Relaxed structures: Zn0.375Cd0.625Se/Cd0.5625Mg0.4375S0.1875Se0.8125 on Zn0.625Cd0.375Se(001)

Each layer is strained to the substrate's lattice, and an alloy is one quasirandom cell.

Bulk Cd0.5625Mg0.4375S0.1875Se0.8125, strained in its (001) plane (9 Cd, 7 Mg, 3 S and 13 Se atoms), relaxed in r2SCAN+rVV10:
32
Lattice="8.235 0 0 0 8.235 0 0 0 12.4156" pbc="T T T"
Cd 0.04 4.174 0.733
Mg 4.115 4.203 0.726
Cd 0.016 8.17 0.709
Cd 4.099 8.173 0.702
Se 6.142 4.149 2.265
Se 2.129 4.22 2.324
Se 6.177 8.194 2.315
Se 2.054 8.16 2.366
Cd 2.084 2.085 3.848
Cd 6.167 2.069 3.877
Mg 2.002 6.175 3.958
Cd 6.212 6.152 3.981
S 0.063 6.123 5.441
Se 4.114 2.049 5.533
Se 0.017 2.117 5.48
Se 4.047 6.163 5.487
Mg 4.064 4.121 7.017
Mg 0.037 4.204 6.96
Cd 0.041 8.173 6.968
Mg 4.085 8.204 7.009
Se 6.184 4.162 8.432
Se 6.138 8.188 8.505
Se 2.036 4.152 8.567
Se 2.109 8.198 8.616
Mg 2.062 2.066 10.047
Cd 6.155 2.082 10.038
Cd 6.158 6.145 10.171
Mg 2.062 6.166 10.171
Se 0.043 2.06 11.584
Se 4.059 2.124 11.641
S 4.056 6.113 11.617
S 0.05 6.167 11.565

A superlattice of the two layers (30 Cd, 9 Mg, 4 S, 44 Se and 9 Zn atoms), relaxed in r2SCAN:
96
Lattice="8.235 0 0 0 8.235 0 0 0 36.8814" pbc="T T T"
Zn 0.019 0.012 0.763
Cd 0.009 4.153 0.789
Cd 4.125 0.039 0.862
Cd 4.119 4.084 0.872
Se 1.928 0.113 2.304
Se 6.33 0.104 2.289
Se 6.207 4.013 2.444
Se 2.039 4.007 2.456
Zn 6.24 2.012 3.846
Cd 2.014 6.226 3.845
Cd 6.234 6.226 3.844
Zn 2.015 2.014 3.865
Se 4.131 1.925 5.163
Se 0.005 2.045 5.317
Se 4.125 6.276 5.378
Se 0.006 6.165 5.514
Zn 4.129 0.038 6.746
Zn 0.009 0.033 6.764
Cd 4.122 4.041 6.756
Zn 0.003 4.059 6.769
Se 2.07 0.016 8.102
Se 6.183 0.015 8.104
Se 1.945 4.11 8.239
Se 6.297 4.11 8.241
Cd 2.004 2.012 9.8
Cd 6.234 2.012 9.8
Cd 2.006 6.232 9.805
Cd 6.231 6.231 9.806
Se 4.119 2.05 11.322
Se 4.118 6.179 11.372
Se 0.001 1.928 11.489
Se 0.001 6.314 11.539
Cd 4.118 0.025 12.978
Zn 8.233 0.037 13.031
Cd 4.117 4.086 12.957
Cd 8.232 4.097 12.964
Se 1.968 0.107 14.497
Se 6.264 0.109 14.502
Se 2.063 4.002 14.579
Se 6.167 4 14.583
Zn 2.055 2.034 16.026
Zn 6.172 2.034 16.035
Cd 2.05 6.197 16.007
Cd 6.175 6.197 16.009
Se 0.001 2.046 17.393
Se 4.108 2.069 17.417
Se 4.113 6.126 17.617
Se 8.231 6.173 17.614
Cd 4.102 0.035 19.116
Cd 0.004 0.061 19.127
Cd 0.012 4.039 19.127
Mg 4.108 4.054 19.064
Se 6.107 4.085 20.643
Se 6.172 0.002 20.733
Se 2.131 4.156 20.672
Se 2.051 8.188 20.76
Cd 2.084 2.083 22.276
Cd 6.156 2.074 22.327
Mg 1.995 6.143 22.276
Cd 6.204 6.132 22.31
S 0.063 6.108 23.772
Se 4.033 6.163 23.816
Se 0.019 2.119 23.893
Se 4.102 2.056 23.956
Mg 0.036 4.222 25.322
Cd 0.048 8.144 25.323
Mg 4.076 4.155 25.374
Mg 4.086 8.183 25.36
Se 6.184 4.17 26.776
Se 6.134 8.187 26.848
Se 2.043 4.16 26.898
Se 2.119 8.189 26.966
Mg 2.075 2.08 28.359
Cd 6.145 2.087 28.375
Mg 2.076 6.149 28.497
Cd 6.15 6.15 28.509
Se 0.055 2.076 29.889
S 4.048 6.099 29.947
S 0.06 6.167 29.859
Se 4.047 2.146 29.979
Cd 0.026 8.172 31.401
Cd 4.078 8.171 31.42
Cd 0.038 4.191 31.45
Mg 4.094 4.216 31.492
Se 6.155 4.201 32.996
Se 6.183 8.179 32.987
Se 2.094 4.261 33.086
Se 2.039 8.131 33.08
Cd 2.039 2.073 34.521
Cd 6.21 2.065 34.511
Mg 1.956 6.207 34.742
Cd 6.265 6.201 34.727
Se 4.13 2.07 36.092
Se 0.002 1.975 36.183
Se 4.066 6.174 36.171
S 0.051 6.309 36.286
